Relaxed structures from a DFT study of the reaction O-H* + Hf(NMe2)4 → O-Hf(NMe2)3* + HNMe2 (first ligand exchange) on 4H-SiC(0001), with one OH on each top Si atom

They can include metastable forms and reference structures, such as a clean host or a free molecule. Learned potentials proposed many of the starting structures, and made any amorphous part.

A slab (C54H41HfN3O12Si48), relaxed in r2SCAN+rVV10 with the first 36 atoms held:
159
Lattice="10.6518 0 0 -5.3259 9.2248 0 0 0 32.5" pbc="T T F"
H 0 0 6
H 5.326 0 6
H 2.663 1.538 6
H 7.989 1.538 6
H 0 3.075 6
H 5.326 3.075 6
H -2.663 4.613 6
H 2.663 4.613 6
H 0 6.15 6
H 5.326 6.15 6
H -2.663 7.688 6
H 2.663 7.688 6
C 0 0 7.098
C 5.326 0 7.098
C 2.663 1.537 7.098
C 7.989 1.537 7.098
C 0 3.075 7.098
C 5.326 3.075 7.098
C -2.663 4.612 7.098
C 2.663 4.612 7.098
C 0 6.15 7.098
C 5.326 6.15 7.098
C -2.663 7.687 7.098
C 2.663 7.687 7.098
Si 3.551 0 7.729
Si 8.877 0 7.729
Si 0.888 1.537 7.729
Si 6.214 1.537 7.729
Si -1.775 3.075 7.729
Si 3.551 3.075 7.729
Si 0.888 4.612 7.729
Si 6.213 4.612 7.729
Si -1.775 6.15 7.729
Si 3.551 6.15 7.729
Si -4.438 7.687 7.729
Si 0.888 7.687 7.729
C 8.876 0.002 9.618
C 0.886 1.536 9.616
C 6.215 1.537 9.617
C -1.776 3.077 9.616
C 3.551 3.075 9.616
C 0.888 4.611 9.614
C 6.214 4.612 9.619
C -1.776 6.15 9.618
C 3.553 6.152 9.615
C -4.44 7.688 9.617
C 0.888 7.685 9.617
C -1.775 9.223 9.614
Si 10.65 0.001 10.25
Si 2.663 1.535 10.242
Si 7.991 1.541 10.248
Si -0.001 3.074 10.246
Si 5.327 3.073 10.246
Si 2.664 4.616 10.242
Si 0 6.146 10.246
Si 5.327 6.15 10.248
Si -2.665 7.688 10.245
Si 2.664 7.688 10.245
Si 0 9.223 10.242
Si -2.663 4.614 10.251
C 10.646 0 12.136
C 2.662 1.534 12.119
C 7.993 1.544 12.135
C 0 3.073 12.125
C 5.327 3.07 12.131
C -2.662 4.615 12.138
C 2.665 4.62 12.12
C 0 6.142 12.129
C 5.327 6.149 12.133
C -2.667 7.691 12.128
C 2.664 7.69 12.129
C 0.001 9.221 12.124
Si 1.779 3.079 12.747
Si 1.767 0.005 12.767
Si 7.103 0.006 12.752
Si -0.881 1.544 12.783
Si 4.434 1.53 12.758
Si 7.102 3.08 12.769
Si -0.884 4.602 12.779
Si 4.438 4.607 12.759
Si -3.549 6.156 12.77
Si 1.774 6.154 12.762
Si -0.89 7.679 12.752
Si 4.439 7.685 12.77
C 7.109 0.011 14.645
C 1.796 3.086 14.604
C 4.448 4.596 14.649
C -0.888 7.671 14.632
C 1.762 0.013 14.66
C -0.876 1.547 14.679
C 4.44 1.516 14.652
C 7.107 3.086 14.673
C -0.882 4.596 14.67
C -3.545 6.167 14.67
C 1.777 6.16 14.665
C 4.44 7.673 14.669
Si 2.66 1.559 15.248
Si 8.01 1.551 15.241
Si 2.674 4.604 15.247
Si 2.671 7.696 15.234
Si 0.004 9.198 15.236
Si 10.64 0.002 15.31
Si 5.331 3.05 15.26
Si -2.644 4.63 15.279
Si -0.004 6.132 15.268
Si 5.332 6.126 15.262
Si -2.655 7.717 15.254
Si 0.056 3.081 15.352
O 8.012 1.523 16.934
O 2.662 1.637 16.903
O 5.435 2.94 16.914
O 0.312 3.113 16.924
O 2.783 4.624 16.897
O -2.588 4.706 16.933
O 5.391 6.015 16.912
O 0.049 6.144 16.917
O -2.548 7.834 16.91
O 2.663 7.805 16.94
O 0.091 9.08 16.885
O 5.204 9.178 16.931
H 1.848 2.14 17.163
H 1.734 7.89 17.247
H 7.156 1.847 17.278
H 4.617 2.606 17.315
H 1.917 4.421 17.297
H 7.265 5.11 17.308
H -0.649 5.605 17.32
H 4.617 5.577 17.3
H -3.186 8.463 17.279
H -0.697 8.643 17.251
H -0.374 2.379 18.133
Hf 3.773 9.189 18.384
H 6.294 7.383 18.576
N -0.643 1.925 19.058
H 8.374 3.238 19.104
H 5.334 0.856 19.193
H 1.263 1.037 19.199
H 6.61 2.072 19.269
H 0.514 7.756 19.294
N 7.292 0.078 19.405
C 6.015 7.423 19.624
C 6.301 1.1 19.656
H 2.156 7.207 19.663
C 0.637 1.73 19.761
C -1.472 2.916 19.76
C 1.437 8.015 19.836
N 4.733 8.082 19.801
H 1.166 2.685 19.851
H -0.872 3.797 20.013
H 5.976 6.385 19.988
H -3.843 7.931 20.195
H 6.122 1.224 20.736
H 8.765 2.492 20.677
H 0.465 1.32 20.757
H 1.195 8.013 20.91
C 4.352 8.019 21.201
H 3.445 8.591 21.388
H 4.187 6.982 21.528
H 5.151 8.427 21.839

A slab (C54H41HfN3O12Si48), relaxed in r2SCAN+rVV10 with the first 36 atoms held:
159
Lattice="10.6518 0 0 -5.3259 9.2248 0 0 0 32.5" pbc="T T F"
H 0 0 6
H 5.326 0 6
H 2.663 1.538 6
H 7.989 1.538 6
H 0 3.075 6
H 5.326 3.075 6
H -2.663 4.613 6
H 2.663 4.613 6
H 0 6.15 6
H 5.326 6.15 6
H -2.663 7.688 6
H 2.663 7.688 6
C 0 0 7.098
C 5.326 0 7.098
C 2.663 1.537 7.098
C 7.989 1.537 7.098
C 0 3.075 7.098
C 5.326 3.075 7.098
C -2.663 4.612 7.098
C 2.663 4.612 7.098
C 0 6.15 7.098
C 5.326 6.15 7.098
C -2.663 7.687 7.098
C 2.663 7.687 7.098
Si 3.551 0 7.729
Si 8.877 0 7.729
Si 0.888 1.537 7.729
Si 6.214 1.537 7.729
Si -1.775 3.075 7.729
Si 3.551 3.075 7.729
Si 0.888 4.612 7.729
Si 6.213 4.612 7.729
Si -1.775 6.15 7.729
Si 3.551 6.15 7.729
Si -4.438 7.687 7.729
Si 0.888 7.687 7.729
C 3.55 0.002 9.615
C 8.877 -0.001 9.618
C 0.886 1.535 9.618
C 6.214 1.538 9.613
C -1.773 3.076 9.618
C 3.55 3.074 9.616
C 0.888 4.611 9.616
C 6.214 4.615 9.615
C 3.55 6.148 9.619
C -1.776 6.152 9.616
C 0.89 7.686 9.615
C 6.212 7.688 9.617
Si 2.66 1.538 10.248
Si 7.989 1.538 10.242
Si 0.005 3.074 10.249
Si 5.327 3.077 10.24
Si -2.663 4.615 10.244
Si 2.661 4.609 10.25
Si 0 6.149 10.242
Si 5.324 6.152 10.25
Si -2.664 7.691 10.245
Si 2.666 7.686 10.249
Si 0.002 9.223 10.238
Si 5.325 9.222 10.252
C 2.66 1.538 12.129
C 7.988 1.54 12.125
C 0.009 3.074 12.137
C 5.327 3.077 12.116
C -2.664 4.616 12.127
C 2.66 4.608 12.136
C -0.001 6.147 12.122
C 5.324 6.153 12.136
C -2.665 7.694 12.126
C 2.667 7.685 12.136
C 0.004 9.221 12.115
C 5.323 9.223 12.139
Si 4.438 1.535 12.744
Si 1.773 0.007 12.781
Si 7.102 0 12.752
Si -0.888 1.539 12.758
Si 1.785 3.067 12.793
Si 7.097 3.078 12.754
Si -0.888 4.61 12.756
Si 4.437 4.609 12.76
Si 1.772 6.147 12.762
Si -3.551 6.159 12.761
Si -0.889 7.687 12.751
Si 4.44 7.688 12.792
C 7.11 0.007 14.646
C -0.891 1.548 14.644
C 4.451 1.532 14.604
C -0.889 4.612 14.647
C 4.437 4.602 14.646
C -3.549 6.164 14.649
C 1.767 6.152 14.65
C -0.888 7.691 14.636
C 1.767 0.01 14.668
C 1.79 3.065 14.716
C 7.101 3.084 14.653
C 4.44 7.684 14.708
Si 5.331 0.009 15.232
Si 7.994 1.548 15.223
Si 0 3.077 15.245
Si 5.321 3.054 15.24
Si -0.008 6.158 15.245
Si 0.001 0.024 15.322
Si -2.665 4.631 15.253
Si 2.669 4.628 15.277
Si 5.336 6.13 15.273
Si -2.668 7.703 15.259
Si 2.653 7.693 15.273
Si 2.712 1.507 15.354
O 5.401 0.016 16.887
O -0.082 0.214 16.924
O 2.964 1.38 16.935
O 8.02 1.587 16.929
O 5.361 2.968 16.898
O -0.108 3.09 16.933
O -2.638 4.681 16.897
O 2.744 4.753 16.933
O 5.443 5.988 16.92
O 0.013 6.104 16.907
O -2.63 7.704 16.915
O 2.587 7.685 16.923
H 4.577 0.422 17.231
H 4.535 2.549 17.222
H -2.668 8.627 17.233
H 7.208 2.013 17.271
H -0.34 3.974 17.268
H 7.237 5.143 17.257
H 4.718 5.462 17.29
H 2.345 5.574 17.261
H -0.77 6.515 17.307
H 1.793 8.105 17.288
H 1.817 1.543 18.141
Hf 9.766 1.378 18.382
H 4.576 7.575 18.51
N 1.292 1.551 19.05
H 1.637 3.618 19.096
H 6.99 3.497 19.154
H -1.909 5.097 19.245
H -3.882 8.677 19.192
N -1.612 3.011 19.429
H -0.221 4.592 19.356
C 4.201 7.751 19.515
H 7.3 1.801 19.576
H 3.274 7.172 19.641
C -1.228 4.374 19.715
N 3.968 9.169 19.747
C 1.745 0.337 19.753
C 1.753 2.758 19.752
C 7.631 2.833 19.755
H 2.837 0.344 19.85
H 2.816 2.667 20.002
H 4.93 7.355 20.24
H 1.298 0.29 20.747
H 1.181 2.909 20.669
H 7.426 3.044 20.816
H -1.238 4.576 20.798
C 8.874 0.151 21.12
H 2.572 8.909 21.32
H 8.808 1.212 21.357
H 4.266 8.917 21.818

A slab (C54H41HfN3O12Si48), relaxed in r2SCAN+rVV10 with the first 36 atoms held:
159
Lattice="10.6518 0 0 -5.3259 9.2248 0 0 0 32.5" pbc="T T F"
H 0 0 6
H 5.326 0 6
H 2.663 1.538 6
H 7.989 1.538 6
H 0 3.075 6
H 5.326 3.075 6
H -2.663 4.613 6
H 2.663 4.613 6
H 0 6.15 6
H 5.326 6.15 6
H -2.663 7.688 6
H 2.663 7.688 6
C 0 0 7.098
C 5.326 0 7.098
C 2.663 1.537 7.098
C 7.989 1.537 7.098
C 0 3.075 7.098
C 5.326 3.075 7.098
C -2.663 4.612 7.098
C 2.663 4.612 7.098
C 0 6.15 7.098
C 5.326 6.15 7.098
C -2.663 7.687 7.098
C 2.663 7.687 7.098
Si 3.551 0 7.729
Si 8.876 0 7.729
Si 0.888 1.537 7.729
Si 6.214 1.537 7.729
Si -1.775 3.075 7.729
Si 3.551 3.075 7.729
Si 0.888 4.612 7.729
Si 6.214 4.612 7.729
Si -1.775 6.15 7.729
Si 3.551 6.15 7.729
Si -4.438 7.687 7.729
Si 0.888 7.687 7.729
C 3.55 0 9.615
C 8.877 0.001 9.617
C 0.887 1.535 9.617
C 6.213 1.538 9.617
C -1.774 3.076 9.615
C 3.551 3.075 9.619
C 0.89 4.611 9.617
C 6.214 4.612 9.618
C -1.775 6.15 9.617
C 3.552 6.15 9.616
C 0.889 7.686 9.616
C 6.212 7.686 9.617
Si 2.662 1.537 10.247
Si 7.99 1.54 10.243
Si 0.001 3.074 10.244
Si 5.326 3.076 10.25
Si -2.662 4.612 10.247
Si 2.666 4.614 10.249
Si 0.001 6.147 10.245
Si 5.325 6.149 10.25
Si -2.665 7.689 10.245
Si 2.664 7.687 10.245
Si 0 9.224 10.241
Si 5.325 9.223 10.25
C 2.662 1.538 12.129
C 7.99 1.542 12.125
C 0.002 3.073 12.125
C 5.327 3.076 12.137
C -2.661 4.612 12.13
C 2.668 4.618 12.134
C 0.001 6.143 12.127
C 5.325 6.147 12.134
C -2.667 7.691 12.126
C 2.664 7.689 12.129
C -0.001 9.221 12.121
C 5.324 9.221 12.136
Si 7.101 0.005 12.748
Si 1.772 0.004 12.774
Si -0.886 1.538 12.762
Si 4.439 1.533 12.757
Si 1.777 3.08 12.761
Si 7.104 3.077 12.766
Si -0.886 4.605 12.767
Si 4.441 4.614 12.784
Si -3.55 6.152 12.763
Si 1.775 6.154 12.764
Si -0.891 7.68 12.75
Si 4.438 7.681 12.776
C 7.104 0.013 14.636
C -0.887 1.538 14.65
C 4.448 1.525 14.644
C 1.782 3.088 14.64
C -3.544 6.156 14.643
C -0.887 7.671 14.633
C 1.773 0.01 14.673
C 7.112 3.08 14.668
C -0.881 4.596 14.663
C 4.45 4.611 14.69
C 1.778 6.164 14.661
C 4.436 7.677 14.674
Si 8.003 1.542 15.241
Si 2.665 7.704 15.243
Si 0.002 9.202 15.23
Si 10.644 0.002 15.301
Si 2.679 1.557 15.256
Si 0.019 3.058 15.279
Si 5.339 3.06 15.268
Si -2.65 4.629 15.268
Si 2.672 4.623 15.278
Si 0.005 6.134 15.26
Si 5.349 6.157 15.317
Si -2.653 7.692 15.251
O 10.531 0.02 16.904
O 8.06 1.508 16.936
O 2.83 1.668 16.896
O 0.19 3.047 16.916
O 5.48 2.977 16.914
O -2.579 4.671 16.92
O 2.717 4.663 16.919
O 0.107 6.077 16.912
O 5.575 6.173 16.931
O -2.499 7.718 16.901
O 2.623 7.838 16.927
O 0.099 9.073 16.874
H 1.701 7.99 17.228
H 7.31 1.989 17.333
H 2.074 2.12 17.302
H 4.642 2.753 17.347
H 1.875 4.932 17.316
H 7.249 5.015 17.305
H -0.703 5.741 17.326
H -0.715 8.745 17.289
H -3.345 7.626 17.36
H -0.356 2.5 17.512
H 5.036 6.665 17.666
Hf 3.848 9.199 18.431
H 5.899 1.299 18.594
H 1.488 0.804 18.81
N 4.592 7.319 19.086
H 2.686 6.423 19.172
H 1.414 2.514 19.278
H 4.034 5.287 19.284
N -0.422 1.463 19.403
H -4.068 7.955 19.376
N 7.456 0.264 19.547
C 1.025 1.507 19.502
C 6.175 0.924 19.574
H 6.326 6.214 19.594
C 3.687 6.286 19.583
C 5.881 7.208 19.753
H 5.37 0.244 19.899
H -0.642 3.49 19.952
H 8.565 2.486 20.18
H 6.177 1.768 20.286
C -0.999 2.492 20.252
H 1.366 1.261 20.519
H 3.614 6.305 20.679
H 5.799 7.356 20.84
C 2.451 9.038 20.898
H 3.467 8.628 20.961
H 1.762 8.254 21.243
H -0.719 2.355 21.307
H 7.726 0.645 21.616

A slab (C54H41HfN3O12Si48), relaxed in r2SCAN+rVV10 with the first 36 atoms held:
159
Lattice="10.6518 0 0 -5.3259 9.2248 0 0 0 32.5" pbc="T T F"
H 0 0 6
H 5.326 0 6
H 2.663 1.538 6
H 7.989 1.538 6
H 0 3.075 6
H 5.326 3.075 6
H -2.663 4.613 6
H 2.663 4.613 6
H 0 6.15 6
H 5.326 6.15 6
H -2.663 7.688 6
H 2.663 7.688 6
C 0 0 7.098
C 5.326 0 7.098
C 2.663 1.537 7.098
C 7.989 1.537 7.098
C 0 3.075 7.098
C 5.326 3.075 7.098
C -2.663 4.612 7.098
C 2.663 4.612 7.098
C 0 6.15 7.098
C 5.326 6.15 7.098
C -2.663 7.687 7.098
C 2.663 7.687 7.098
Si 3.551 0 7.729
Si 8.877 0 7.729
Si 0.888 1.537 7.729
Si 6.214 1.537 7.729
Si -1.775 3.075 7.729
Si 3.551 3.075 7.729
Si 0.888 4.612 7.729
Si 6.213 4.612 7.729
Si -1.775 6.15 7.729
Si 3.551 6.15 7.729
Si -4.438 7.687 7.729
Si 0.888 7.687 7.729
C 3.55 0.002 9.615
C 8.876 -0.001 9.618
C 0.886 1.535 9.618
C 6.214 1.538 9.613
C -1.773 3.076 9.619
C 3.549 3.074 9.616
C 0.888 4.611 9.616
C 6.214 4.615 9.616
C 3.55 6.148 9.62
C -1.776 6.152 9.616
C 0.89 7.686 9.615
C 6.212 7.688 9.617
Si 2.66 1.538 10.248
Si 7.989 1.538 10.242
Si 0.005 3.074 10.249
Si 5.326 3.077 10.24
Si -2.663 4.614 10.244
Si 2.661 4.609 10.25
Si 0 6.149 10.242
Si 5.324 6.152 10.25
Si -2.665 7.691 10.246
Si 2.666 7.686 10.249
Si 0.001 9.223 10.238
Si 5.325 9.222 10.252
C 2.66 1.538 12.13
C 7.988 1.54 12.124
C 0.008 3.074 12.137
C 5.326 3.077 12.117
C -2.664 4.616 12.128
C 2.66 4.607 12.137
C -0.001 6.147 12.123
C 5.323 6.153 12.136
C -2.666 7.694 12.126
C 2.667 7.685 12.137
C 0.003 9.221 12.115
C 5.323 9.223 12.139
Si 4.438 1.535 12.745
Si 1.773 0.006 12.782
Si 7.101 0 12.752
Si -0.888 1.538 12.758
Si 1.785 3.067 12.794
Si 7.097 3.078 12.754
Si -0.887 4.611 12.756
Si 4.437 4.609 12.761
Si 1.773 6.147 12.762
Si -3.551 6.158 12.761
Si -0.889 7.687 12.75
Si 4.44 7.688 12.792
C 7.109 0.007 14.645
C -0.891 1.548 14.644
C 4.451 1.532 14.605
C -0.888 4.612 14.648
C 4.437 4.602 14.647
C -3.549 6.163 14.649
C -0.888 7.691 14.636
C 1.768 0.009 14.668
C 1.79 3.065 14.718
C 7.101 3.084 14.653
C 1.768 6.153 14.651
C 4.44 7.685 14.708
Si 5.33 0.009 15.232
Si 7.993 1.547 15.222
Si -0.001 3.077 15.246
Si 5.321 3.054 15.24
Si -0.007 6.159 15.245
Si 0.001 0.023 15.321
Si -2.665 4.63 15.252
Si 2.669 4.628 15.278
Si 5.337 6.131 15.274
Si -2.667 7.703 15.259
Si 2.654 7.694 15.274
Si 2.712 1.508 15.355
O 5.4 0.015 16.888
O -0.081 0.213 16.923
O 2.962 1.379 16.937
O 8.017 1.588 16.928
O 5.368 2.966 16.898
O -0.113 3.088 16.934
O -2.633 4.678 16.896
O 2.751 4.754 16.934
O 5.444 5.991 16.92
O 0.018 6.11 16.907
O -2.629 7.703 16.915
O 2.591 7.696 16.924
H 4.575 0.422 17.231
H 4.541 2.552 17.227
H -2.672 8.625 17.233
H 7.206 2.019 17.267
H -0.379 3.963 17.268
H 7.242 5.135 17.262
H 2.308 5.549 17.269
H 4.704 5.487 17.293
H -0.759 6.53 17.308
H 1.793 8.108 17.287
H 1.813 1.546 18.143
Hf 9.76 1.371 18.38
H 4.586 7.571 18.515
N 1.286 1.546 19.051
H 1.623 3.613 19.117
H 6.986 3.496 19.157
H -1.913 5.093 19.248
H -3.884 8.672 19.175
N -1.616 3.007 19.427
H -0.225 4.587 19.355
C 4.201 7.746 19.516
H 7.295 1.799 19.573
H 3.275 7.165 19.632
C 1.739 0.327 19.745
C -1.231 4.369 19.716
N 3.963 9.163 19.746
H 2.831 0.334 19.846
C 1.742 2.747 19.765
C 7.627 2.829 19.755
H 2.805 2.659 20.015
H 4.924 7.353 20.247
H 1.289 0.27 20.736
H 1.169 2.888 20.682
H 7.424 3.037 20.817
H -1.24 4.569 20.799
C 8.862 0.145 21.117
H 2.56 8.899 21.313
H 8.792 1.205 21.354
H 4.252 8.913 21.818
